Relaxed structures from a DFT study of Sc in place of Al paired with Sc in place of Al at the 180° domain wall on (10-10) in wurtzite AlN

They can include metastable forms and reference structures, such as a clean host or a free molecule. Learned potentials proposed many of the starting structures, and made any amorphous part.

The defect with the wall at one place (Al214N216Sc2), relaxed in r2SCAN+rVV10:
432
Lattice="14.9181 0 0 0 12.4148 0 -0.0006 1.5534 24.2525" pbc="T T T"
N 2.711 2.243 0.941
Al 4.631 2.243 0.947
N 7.682 2.243 0.941
Al 9.602 2.243 0.948
N 12.656 2.243 0.946
N 2.712 5.347 0.943
Al 4.632 5.346 0.949
N 7.682 5.346 0.942
Al 9.602 5.346 0.949
N 12.654 5.347 0.949
N 2.713 8.449 0.944
Al 4.632 8.45 0.949
N 7.682 8.45 0.942
Al 9.602 8.45 0.949
N 12.653 8.449 0.95
N 2.711 11.554 0.941
Al 4.631 11.554 0.947
N 7.682 11.554 0.941
Al 9.602 11.554 0.947
N 12.655 11.554 0.945
Al 14.575 2.242 0.952
Al 14.574 5.348 0.958
Al 14.573 8.448 0.96
Al 14.575 11.555 0.952
N 0.242 0.691 1.816
Al 2.129 0.691 1.803
N 5.214 0.691 1.814
Al 7.101 0.691 1.803
N 10.185 0.691 1.814
Al 12.072 0.691 1.804
N 0.242 3.794 1.817
Al 2.129 3.794 1.803
N 5.214 3.794 1.814
Al 7.101 3.794 1.803
N 10.185 3.794 1.815
Al 12.072 3.794 1.806
N 0.242 6.898 1.821
Al 2.129 6.898 1.805
N 5.215 6.898 1.815
Al 7.101 6.898 1.804
N 10.184 6.898 1.816
Al 12.071 6.898 1.808
N 0.242 10.003 1.816
Al 2.129 10.002 1.802
N 5.214 10.003 1.814
Al 7.101 10.002 1.803
N 10.184 10.002 1.814
Al 12.071 10.002 1.805
N 2.721 0.69 3.6
Al 4.617 0.69 3.608
N 7.693 0.691 3.601
Al 9.588 0.691 3.609
N 12.665 0.69 3.603
Al 14.561 0.69 3.609
N 2.721 3.794 3.601
Al 4.617 3.794 3.609
N 7.693 3.794 3.602
Al 9.588 3.794 3.609
N 12.665 3.794 3.604
Al 14.561 3.794 3.61
N 2.721 6.898 3.602
Al 4.617 6.898 3.61
N 7.692 6.898 3.602
Al 9.588 6.898 3.61
N 12.665 6.898 3.605
Al 14.561 6.898 3.612
N 2.721 10.002 3.599
Al 4.617 10.002 3.608
N 7.692 10.002 3.601
Al 9.588 10.002 3.609
N 12.665 10.002 3.602
Al 14.561 10.002 3.607
N 0.234 2.241 4.494
Al 2.13 2.242 4.487
N 5.207 2.242 4.495
Al 7.103 2.242 4.489
N 10.178 2.242 4.496
Al 12.074 2.242 4.49
N 0.234 5.346 4.495
Al 2.13 5.346 4.487
N 5.207 5.346 4.496
Al 7.102 5.346 4.489
N 10.178 5.346 4.497
Al 12.074 5.346 4.491
Al 7.102 8.45 4.489
N 0.234 8.452 4.492
Al 2.131 8.45 4.486
N 5.207 8.45 4.495
N 10.178 8.45 4.496
Al 12.073 8.45 4.489
N 0.234 11.552 4.492
Al 2.131 11.553 4.486
N 5.207 11.553 4.495
Al 7.102 11.553 4.488
N 10.178 11.553 4.496
Al 12.074 11.553 4.489
N 2.73 2.242 6.281
Al 4.616 2.242 6.294
N 7.699 2.242 6.284
Al 9.586 2.242 6.295
N 12.673 2.241 6.284
Al 14.561 2.24 6.291
N 2.73 5.345 6.281
Al 4.616 5.346 6.294
N 7.699 5.346 6.284
Al 9.586 5.346 6.295
N 12.673 5.346 6.285
Al 14.561 5.347 6.291
N 7.699 8.45 6.283
N 2.731 8.451 6.279
Al 4.617 8.45 6.293
Al 9.585 8.45 6.294
N 12.672 8.45 6.282
Al 14.56 8.452 6.287
Al 14.56 11.55 6.288
N 2.731 11.551 6.28
Al 4.617 11.552 6.293
N 7.699 11.553 6.283
Al 9.585 11.553 6.294
N 12.672 11.552 6.282
N 0.23 0.685 7.14
Al 2.149 0.688 7.143
Al 12.086 0.688 7.148
N 0.227 3.793 7.145
Al 2.145 3.793 7.146
Al 12.089 3.793 7.149
N 0.23 6.903 7.141
Al 2.149 6.899 7.143
Al 12.086 6.899 7.147
Al 2.147 10.001 7.146
Al 12.087 10.001 7.149
N 5.197 0.69 7.156
Al 7.117 0.69 7.15
N 10.167 0.69 7.154
N 5.197 3.794 7.156
Al 7.116 3.794 7.151
N 10.169 3.794 7.155
N 5.197 6.898 7.156
Al 7.117 6.898 7.15
N 10.166 6.898 7.154
N 0.227 10 7.15
N 5.197 10.001 7.157
Al 7.117 10.001 7.151
N 10.167 10.001 7.155
Al 0.324 0.676 9.012
N 2.245 0.686 9.021
Al 5.295 0.688 9.033
N 7.214 0.689 9.028
Al 10.265 0.688 9.032
N 12.182 0.684 9.024
Al 0.318 3.793 9.02
N 2.241 3.793 9.025
Al 5.295 3.794 9.034
N 7.214 3.794 9.028
Al 10.266 3.794 9.033
N 12.186 3.793 9.027
Al 0.325 6.909 9.012
N 2.245 6.9 9.021
Al 5.295 6.899 9.033
N 7.214 6.899 9.028
Al 10.265 6.9 9.032
N 12.182 6.903 9.023
Al 0.324 9.996 9.026
N 2.243 9.999 9.025
Al 5.296 10 9.034
N 7.214 10.001 9.029
Al 10.266 10 9.033
N 12.185 9.999 9.025
Al 2.825 2.239 9.883
N 4.713 2.24 9.9
Al 7.796 2.241 9.889
N 9.681 2.241 9.897
Al 12.767 2.235 9.88
N 14.653 2.224 9.856
Al 2.826 5.347 9.883
N 4.714 5.347 9.9
Al 7.795 5.347 9.889
N 9.68 5.346 9.896
Al 12.766 5.352 9.879
N 14.653 5.364 9.856
Al 2.825 8.449 9.89
N 4.712 8.449 9.904
Al 7.795 8.45 9.893
N 9.682 8.45 9.903
Al 12.767 8.45 9.889
N 14.657 8.449 9.897
Al 12.767 11.549 9.886
N 14.656 11.545 9.887
Al 2.826 11.55 9.887
N 4.713 11.552 9.902
Al 7.795 11.552 9.892
N 9.682 11.552 9.901
Al 0.334 2.221 11.639
Al 0.336 5.365 11.636
N 2.234 2.24 11.684
Al 5.321 2.239 11.692
N 7.214 2.241 11.689
Al 10.273 2.235 11.691
N 12.162 2.227 11.677
N 2.234 5.347 11.683
Al 5.32 5.35 11.692
N 7.214 5.348 11.69
Al 10.272 5.354 11.69
N 12.16 5.362 11.674
Al 0.337 8.447 11.692
N 2.233 8.447 11.69
Al 5.31 8.449 11.697
N 7.203 8.451 11.691
Al 10.283 8.451 11.695
N 12.179 8.451 11.687
Al 0.34 11.54 11.675
N 2.236 11.55 11.685
Al 10.282 11.55 11.694
N 12.176 11.546 11.684
Al 5.31 11.551 11.695
N 7.204 11.551 11.69
N 14.609 3.797 12.392
Al 12.736 3.796 12.533
Al 2.85 3.794 12.566
N 4.743 3.795 12.574
Al 7.797 3.795 12.587
N 9.7 3.795 12.587
Al 2.821 6.896 12.586
N 4.722 6.896 12.59
Al 7.792 6.902 12.585
N 9.687 6.903 12.586
Al 12.759 6.899 12.584
N 14.665 6.892 12.587
Al 2.821 10 12.584
N 4.719 10.001 12.589
Al 7.791 10.001 12.586
N 9.69 10.001 12.588
Al 12.764 10 12.584
N 14.666 9.998 12.582
Al 2.825 13.103 12.58
N 4.726 13.105 12.587
Al 7.793 13.102 12.582
N 9.685 13.101 12.582
Al 12.76 13.098 12.576
N 14.663 13.088 12.552
Sc 0.277 3.822 14.337
Al 0.338 13.05 14.343
N 2.35 3.795 14.377
Al 5.311 3.797 14.379
N 7.215 3.796 14.38
Al 10.295 3.803 14.378
N 12.216 3.811 14.37
Al 0.333 6.94 14.391
N 2.234 6.9 14.382
Al 5.317 6.903 14.383
N 7.213 6.901 14.38
Al 10.272 6.908 14.379
N 12.163 6.916 14.373
Al 0.34 10.001 14.376
N 2.238 10.002 14.379
Al 5.308 10.001 14.382
N 7.204 10.001 14.38
Al 10.279 10.001 14.381
N 12.174 10.002 14.376
N 2.239 13.102 14.376
Al 5.329 13.099 14.378
N 7.223 13.104 14.38
Al 10.263 13.094 14.375
N 12.149 13.082 14.364
N 14.572 2.115 15.2
Al 2.876 2.231 15.27
N 4.764 2.232 15.273
Al 7.802 2.246 15.28
N 9.714 2.247 15.281
Al 12.716 2.213 15.259
Al 7.798 5.348 15.276
N 9.698 5.349 15.276
Al 2.851 5.358 15.288
N 4.745 5.356 15.287
Al 12.736 5.388 15.302
Al 2.826 8.452 15.279
N 4.722 8.451 15.28
Al 7.793 8.453 15.28
N 9.687 8.454 15.282
Al 12.764 8.458 15.279
N 14.663 8.478 15.283
Al 7.794 11.549 15.278
N 9.685 11.548 15.28
Al 12.761 11.548 15.276
N 14.664 11.531 15.281
Al 2.828 11.552 15.279
N 4.727 11.554 15.28
N 14.611 5.488 15.369
Sc 0.278 2.226 17.113
N 2.351 2.243 17.073
Al 5.311 2.242 17.077
N 7.215 2.244 17.074
Al 10.294 2.245 17.082
N 12.215 2.244 17.09
Al 0.332 5.42 17.121
N 2.237 5.355 17.078
Al 5.328 5.355 17.078
N 7.223 5.35 17.074
Al 10.261 5.356 17.079
N 12.145 5.368 17.086
Al 0.336 8.457 17.078
N 2.237 8.452 17.071
Al 5.308 8.452 17.073
N 7.204 8.453 17.072
Al 10.278 8.453 17.074
N 12.174 8.453 17.072
Al 0.332 11.511 17.083
Al 10.271 11.548 17.071
N 12.162 11.541 17.066
N 2.235 11.553 17.072
Al 5.319 11.55 17.074
N 7.214 11.553 17.073
Al 2.853 3.81 17.976
N 4.746 3.807 17.975
Al 7.799 3.794 17.971
N 9.698 3.794 17.975
Al 12.737 3.836 17.997
Al 2.828 6.906 17.975
N 4.725 6.902 17.973
Al 7.794 6.905 17.973
N 9.686 6.907 17.977
Al 12.764 6.912 17.98
N 14.66 6.949 18.011
Al 2.824 10.002 17.972
N 4.721 10.003 17.971
Al 7.795 10.001 17.971
N 9.689 10.001 17.975
Al 12.766 9.998 17.972
N 14.662 9.98 17.984
Al 2.853 13.093 17.979
N 4.745 13.095 17.978
Al 7.799 13.107 17.969
N 9.701 13.107 17.972
Al 12.738 13.067 17.998
N 14.611 3.942 18.057
N 14.61 12.954 18.072
Al 0.331 3.829 19.806
N 2.234 3.8 19.765
Al 5.316 3.799 19.77
N 7.213 3.797 19.766
Al 10.27 3.798 19.776
N 12.163 3.801 19.787
Al 0.333 6.914 19.791
N 2.235 6.903 19.769
Al 5.307 6.902 19.768
N 7.204 6.902 19.765
Al 10.277 6.903 19.769
N 12.175 6.904 19.773
Al 0.33 10 19.777
N 2.233 10.004 19.765
Al 5.307 10.003 19.766
N 7.205 10.003 19.763
Al 10.279 10.003 19.767
N 12.178 10.004 19.767
Al 0.332 13.073 19.813
N 2.235 13.104 19.767
Al 5.317 13.104 19.77
N 7.214 13.106 19.765
Al 10.269 13.106 19.775
N 12.161 13.103 19.787
Al 2.826 2.245 20.653
N 4.723 2.244 20.658
Al 7.797 2.244 20.658
N 9.688 2.244 20.666
Al 12.764 2.245 20.66
N 14.665 2.245 20.662
N 4.722 5.349 20.662
Al 2.827 5.352 20.659
Al 7.796 5.351 20.657
N 9.689 5.353 20.665
Al 12.768 5.355 20.668
N 14.663 5.37 20.699
Al 2.825 8.454 20.659
N 4.719 8.453 20.662
Al 7.797 8.453 20.655
N 9.691 8.453 20.663
Al 12.77 8.454 20.663
N 14.664 8.459 20.683
N 14.662 11.534 20.702
Al 2.827 11.552 20.66
N 4.722 11.554 20.663
Al 7.797 11.553 20.656
N 9.689 11.551 20.664
Al 12.768 11.55 20.668
N 2.226 2.245 22.448
N 7.197 2.244 22.45
N 7.198 5.349 22.45
N 7.198 8.452 22.448
N 7.198 11.555 22.449
Al 0.338 2.245 22.465
Al 5.31 2.245 22.459
Al 10.283 2.245 22.462
N 12.171 2.245 22.455
N 2.228 5.35 22.454
Al 5.311 5.349 22.461
Al 0.341 5.356 22.483
Al 10.281 5.35 22.463
N 12.168 5.351 22.46
Al 0.339 8.455 22.475
N 2.227 8.453 22.453
Al 5.311 8.452 22.46
Al 10.282 8.453 22.462
N 12.17 8.453 22.456
Al 0.341 11.547 22.484
N 2.229 11.554 22.454
Al 5.311 11.555 22.461
Al 10.281 11.554 22.463
N 12.168 11.553 22.46
Al 2.81 3.796 23.317
N 4.729 3.796 23.322
Al 7.781 3.796 23.316
N 9.7 3.797 23.323
Al 12.754 3.798 23.321
N 14.675 3.796 23.329
Al 2.812 6.902 23.319
N 4.731 6.901 23.323
Al 7.78 6.901 23.317
N 9.699 6.901 23.324
Al 12.755 6.902 23.325
N 14.675 6.906 23.339
Al 2.813 10.003 23.32
N 4.731 10.003 23.324
Al 7.78 10.003 23.317
N 9.699 10.003 23.325
Al 12.755 10.003 23.326
N 14.675 10 23.342
Al 2.811 13.108 23.317
N 4.729 13.108 23.322
Al 7.781 13.107 23.316
N 9.7 13.107 23.323
Al 12.754 13.107 23.32
N 14.675 13.108 23.328

The defect with the wall at one place (Al214N216Sc2), relaxed in r2SCAN+rVV10:
432
Lattice="14.9181 0 0 0 12.4148 0 -0.0006 1.5534 24.2525" pbc="T T T"
N 2.728 2.247 0.931
Al 4.646 2.244 0.94
N 7.696 2.243 0.937
Al 9.615 2.243 0.941
N 12.665 2.244 0.93
Al 14.585 2.253 0.92
N 2.725 5.343 0.934
Al 4.644 5.345 0.942
N 7.696 5.345 0.937
Al 9.614 5.344 0.943
N 12.667 5.343 0.933
Al 14.586 5.341 0.934
N 2.728 8.443 0.932
Al 4.645 8.447 0.941
N 7.696 8.448 0.937
Al 9.615 8.447 0.941
N 12.665 8.445 0.93
Al 14.586 8.435 0.92
N 2.725 11.552 0.936
Al 4.644 11.553 0.942
N 7.697 11.553 0.937
Al 9.614 11.552 0.942
N 12.669 11.552 0.934
Al 14.593 11.552 0.928
N 0.257 0.708 1.764
Al 2.144 0.696 1.788
N 5.23 0.691 1.805
Al 7.115 0.691 1.797
N 10.196 0.691 1.809
Al 12.084 0.691 1.792
N 0.253 3.793 1.806
Al 2.143 3.794 1.798
N 5.228 3.794 1.811
Al 7.115 3.794 1.801
N 10.198 3.793 1.812
Al 12.085 3.793 1.799
N 0.254 6.889 1.795
Al 2.143 6.893 1.795
N 5.228 6.896 1.81
Al 7.115 6.896 1.801
N 10.197 6.896 1.81
Al 12.084 6.895 1.795
N 0.257 9.983 1.765
Al 2.143 9.994 1.788
N 5.229 10 1.805
Al 7.114 10.001 1.797
N 10.197 9.999 1.809
Al 12.085 9.998 1.792
Al 14.574 0.709 3.545
Al 14.576 9.98 3.548
N 2.75 0.706 3.583
Al 4.638 0.698 3.599
N 7.696 0.692 3.599
Al 9.59 0.694 3.6
N 12.676 0.691 3.591
N 2.731 3.795 3.596
Al 4.627 3.795 3.604
N 7.707 3.795 3.6
Al 9.6 3.793 3.606
N 12.677 3.791 3.598
Al 14.573 3.791 3.6
N 2.734 6.89 3.592
Al 4.628 6.894 3.603
N 7.706 6.895 3.599
Al 9.599 6.895 3.604
N 12.674 6.894 3.594
Al 14.57 6.884 3.584
N 2.748 9.986 3.586
Al 4.637 9.994 3.599
N 7.696 10 3.598
Al 9.589 9.998 3.6
N 12.676 9.999 3.592
N 0.301 11.556 4.301
Al 2.174 11.555 4.442
N 0.245 2.236 4.496
Al 2.151 2.243 4.493
N 5.223 2.247 4.495
Al 7.118 2.246 4.494
N 10.188 2.24 4.499
Al 12.089 2.24 4.495
N 0.244 5.342 4.491
Al 2.146 5.344 4.493
N 5.22 5.345 4.497
Al 7.119 5.345 4.495
N 10.191 5.345 4.497
Al 12.088 5.344 4.492
N 0.246 8.432 4.461
Al 2.15 8.442 4.485
N 5.225 8.445 4.491
Al 7.117 8.446 4.491
N 10.184 8.449 4.496
Al 12.085 8.447 4.488
N 5.21 11.553 4.496
Al 7.113 11.554 4.495
N 10.167 11.554 4.483
Al 12.06 11.553 4.475
Sc 14.633 11.58 6.246
N 7.697 2.246 6.289
Al 9.592 2.247 6.291
N 12.675 2.244 6.291
N 2.748 2.261 6.282
Al 4.639 2.252 6.287
Al 14.577 2.284 6.3
N 2.736 5.346 6.285
Al 4.631 5.345 6.29
N 7.706 5.346 6.288
Al 9.602 5.346 6.29
N 12.672 5.346 6.287
Al 14.57 5.345 6.285
N 2.761 8.426 6.273
Al 4.647 8.438 6.284
N 7.687 8.448 6.289
Al 9.582 8.444 6.287
N 12.671 8.446 6.284
Al 14.572 8.394 6.251
N 2.694 11.57 6.278
Al 4.616 11.562 6.286
N 7.695 11.555 6.289
Al 9.599 11.556 6.287
N 12.56 11.554 6.286
N 0.338 9.874 7.109
Al 2.173 0.732 7.211
N 5.212 0.693 7.185
Al 7.112 0.692 7.184
N 10.164 0.701 7.196
Al 12.058 0.702 7.196
N 0.247 3.822 7.192
Al 2.146 3.802 7.188
N 5.223 3.798 7.191
Al 7.117 3.797 7.189
N 10.188 3.795 7.188
Al 12.084 3.796 7.187
N 0.246 6.875 7.189
Al 2.149 6.892 7.185
N 5.225 6.892 7.188
Al 7.116 6.894 7.187
N 10.183 6.898 7.189
Al 12.082 6.896 7.187
Al 2.194 9.971 7.168
N 5.195 10.006 7.19
Al 7.108 10.005 7.189
N 10.146 9.991 7.182
Al 12.034 9.99 7.179
N 0.298 0.832 7.277
N 2.764 0.712 8.994
Al 4.649 0.701 8.988
N 7.687 0.694 8.982
Al 9.582 0.699 8.986
N 12.673 0.699 8.986
Al 14.578 0.764 9.029
N 2.736 3.797 8.98
Al 4.632 3.797 8.983
N 7.706 3.797 8.981
Al 9.601 3.797 8.982
N 12.673 3.796 8.98
Al 14.574 3.801 8.986
N 2.747 6.885 8.975
Al 4.639 6.892 8.979
N 7.696 6.897 8.981
Al 9.591 6.894 8.982
N 12.675 6.897 8.981
Al 14.578 6.855 8.991
N 2.694 10.003 8.999
Al 4.616 10.004 8.991
N 7.694 10.002 8.982
Al 9.599 10.001 8.985
N 12.559 10.001 8.982
Sc 14.632 9.985 9.022
Al 7.116 2.249 9.881
N 10.185 2.246 9.882
Al 12.082 2.25 9.884
N 0.249 2.293 9.919
Al 2.145 2.256 9.889
N 5.224 2.251 9.885
N 0.248 5.324 9.892
Al 2.144 5.343 9.881
N 5.221 5.345 9.883
Al 7.115 5.345 9.88
N 10.188 5.347 9.88
Al 12.086 5.346 9.88
Al 2.172 8.412 9.907
N 10.165 8.439 9.887
Al 12.056 8.437 9.887
N 5.209 8.451 9.88
Al 7.111 8.451 9.878
Al 2.173 11.595 9.905
N 5.211 11.553 9.884
Al 7.111 11.553 9.88
N 10.164 11.566 9.884
Al 12.057 11.569 9.884
N 0.3 8.298 9.98
N 0.299 11.7 9.966
N 2.734 2.248 11.681
Al 4.632 2.247 11.678
N 7.705 2.246 11.674
Al 9.602 2.246 11.677
N 12.675 2.247 11.677
Al 14.577 2.259 11.7
N 2.732 5.348 11.675
Al 4.631 5.347 11.676
N 7.705 5.347 11.672
Al 9.603 5.347 11.674
N 12.677 5.348 11.673
Al 14.579 5.344 11.686
N 2.749 8.447 11.695
Al 4.641 8.45 11.684
Al 9.593 8.448 11.679
N 12.675 8.448 11.676
Al 14.577 8.417 11.722
N 7.696 8.451 11.674
N 2.747 11.56 11.696
Al 4.64 11.557 11.685
N 7.697 11.556 11.675
Al 9.594 11.558 11.678
N 12.675 11.559 11.674
Al 14.579 11.588 11.715
N 0.246 3.803 12.592
Al 2.14 3.799 12.572
N 5.218 3.798 12.572
Al 7.113 3.797 12.564
N 10.19 3.797 12.57
Al 12.085 3.798 12.567
N 0.247 6.878 12.611
Al 2.142 6.894 12.577
N 5.221 6.895 12.573
Al 7.113 6.897 12.565
N 10.188 6.898 12.571
Al 12.082 6.896 12.568
N 0.245 10.004 12.57
Al 2.145 10.004 12.568
N 5.222 10.003 12.575
Al 7.113 10.003 12.566
N 10.187 10.003 12.566
Al 12.084 10.004 12.561
N 0.247 13.129 12.608
Al 2.142 13.114 12.577
N 5.221 13.112 12.573
Al 7.113 13.11 12.565
N 10.188 13.108 12.571
Al 12.082 13.111 12.568
N 2.74 3.797 14.365
Al 4.628 3.797 14.37
N 7.712 3.796 14.357
Al 9.598 3.796 14.368
N 12.682 3.797 14.361
Al 14.571 3.799 14.383
N 2.742 6.897 14.368
Al 4.628 6.898 14.371
N 7.712 6.899 14.358
Al 9.599 6.899 14.37
N 12.681 6.898 14.363
Al 14.569 6.892 14.392
N 2.738 10.004 14.364
Al 4.626 10.004 14.371
N 7.713 10.004 14.358
Al 9.6 10.004 14.367
N 12.683 10.004 14.356
Al 14.572 10.004 14.374
N 2.742 13.11 14.368
Al 4.628 13.109 14.371
N 7.712 13.108 14.358
Al 9.599 13.108 14.37
N 12.681 13.109 14.362
Al 14.569 13.115 14.391
N 0.234 2.25 15.248
Al 2.155 2.247 15.233
N 5.21 2.245 15.233
Al 7.129 2.245 15.226
N 10.179 2.245 15.232
Al 12.098 2.246 15.228
Al 2.155 5.347 15.234
N 5.211 5.347 15.233
Al 7.129 5.347 15.226
N 10.178 5.347 15.233
Al 12.097 5.347 15.229
N 0.234 8.452 15.237
Al 2.155 8.451 15.229
N 5.21 8.452 15.231
Al 7.129 8.452 15.225
N 10.18 8.452 15.23
Al 12.099 8.452 15.225
N 0.235 11.555 15.237
Al 2.155 11.556 15.229
N 5.21 11.556 15.231
Al 7.129 11.555 15.225
N 10.18 11.555 15.23
Al 12.099 11.555 15.225
N 0.235 5.345 15.25
Al 0.336 2.246 17.119
N 2.256 2.245 17.11
Al 5.308 2.244 17.11
N 7.228 2.244 17.103
Al 10.278 2.244 17.11
N 12.198 2.244 17.104
Al 0.337 5.346 17.12
N 2.256 5.347 17.111
Al 5.308 5.347 17.11
N 7.228 5.347 17.103
Al 10.278 5.347 17.11
N 12.197 5.347 17.105
Al 0.335 8.452 17.113
N 2.254 8.451 17.106
Al 5.308 8.451 17.109
N 7.228 8.451 17.102
Al 10.279 8.452 17.108
N 12.199 8.452 17.102
Al 0.335 11.555 17.113
N 2.254 11.555 17.107
Al 5.308 11.555 17.109
N 7.228 11.555 17.102
Al 10.279 11.555 17.108
N 12.199 11.555 17.102
Al 2.839 3.796 17.969
N 4.726 3.796 17.977
Al 7.809 3.796 17.965
N 9.695 3.796 17.976
Al 12.781 3.796 17.966
N 14.668 3.796 17.983
Al 2.839 6.9 17.966
N 4.725 6.9 17.975
Al 7.809 6.9 17.964
N 9.696 6.9 17.975
Al 12.781 6.9 17.963
N 14.668 6.9 17.977
Al 2.837 10.003 17.966
N 4.725 10.003 17.975
Al 7.809 10.003 17.964
N 9.696 10.003 17.975
Al 12.781 10.003 17.964
N 14.668 10.003 17.977
Al 2.838 13.107 17.967
N 4.725 13.107 17.976
Al 7.809 13.107 17.964
N 9.696 13.106 17.975
Al 12.781 13.107 17.964
N 14.668 13.106 17.978
Al 0.349 3.795 19.773
N 2.245 3.795 19.766
Al 5.322 3.795 19.771
N 7.217 3.795 19.763
Al 10.293 3.795 19.77
N 12.188 3.795 19.763
Al 0.349 6.9 19.768
N 2.245 6.899 19.763
Al 5.322 6.899 19.77
N 7.217 6.899 19.762
Al 10.293 6.899 19.769
N 12.188 6.899 19.761
Al 0.348 10.002 19.77
N 2.245 10.003 19.764
Al 5.322 10.003 19.77
N 7.217 10.003 19.762
Al 10.293 10.003 19.769
N 12.189 10.003 19.762
Al 0.348 13.106 19.771
N 2.245 13.106 19.765
Al 5.322 13.106 19.77
N 7.217 13.106 19.763
Al 10.293 13.106 19.77
N 12.189 13.106 19.762
Al 12.78 2.243 20.648
Al 2.836 5.348 20.65
Al 7.807 5.347 20.65
Al 12.779 5.348 20.647
Al 2.836 8.451 20.65
Al 7.807 8.451 20.649
Al 12.779 8.45 20.647
Al 7.807 11.554 20.65
Al 12.78 11.554 20.648
Al 2.835 2.243 20.652
N 4.731 2.243 20.658
Al 7.807 2.243 20.65
N 9.703 2.243 20.657
N 14.676 2.243 20.656
N 4.732 5.348 20.657
N 9.702 5.348 20.656
N 14.675 5.349 20.653
N 14.675 8.45 20.653
N 4.732 8.451 20.657
N 9.702 8.451 20.656
Al 2.835 11.554 20.651
N 4.731 11.554 20.657
N 9.703 11.555 20.657
N 14.676 11.554 20.654
N 2.237 2.244 22.446
N 7.211 2.243 22.445
N 12.18 2.243 22.442
Al 0.35 5.349 22.448
N 2.237 5.348 22.443
N 7.211 5.347 22.444
N 12.179 5.348 22.44
Al 0.35 8.447 22.449
N 2.237 8.449 22.443
N 12.179 8.448 22.441
N 7.211 8.45 22.444
N 2.237 11.553 22.445
N 7.211 11.554 22.445
N 12.18 11.554 22.442
Al 0.349 2.244 22.453
Al 5.324 2.243 22.456
Al 10.293 2.243 22.455
Al 5.324 5.348 22.455
Al 10.293 5.348 22.454
Al 10.293 8.45 22.455
Al 5.324 8.45 22.455
Al 0.349 11.552 22.452
Al 5.324 11.554 22.456
Al 10.293 11.554 22.455
Al 2.824 3.797 23.308
N 4.743 3.796 23.315
Al 7.793 3.796 23.311
N 9.713 3.796 23.317
Al 12.76 3.796 23.304
N 14.679 3.8 23.302
Al 2.822 6.898 23.31
N 4.742 6.899 23.317
Al 7.793 6.899 23.312
N 9.712 6.899 23.318
Al 12.763 6.898 23.308
N 14.683 6.897 23.311
Al 2.823 10 23.309
N 4.743 10.002 23.315
Al 7.793 10.002 23.311
N 9.713 10.002 23.317
Al 12.761 10.001 23.304
N 14.679 9.997 23.302
Al 2.821 13.106 23.311
N 4.741 13.106 23.316
Al 7.794 13.106 23.312
N 9.713 13.106 23.317
Al 12.764 13.106 23.307
N 14.682 13.106 23.306
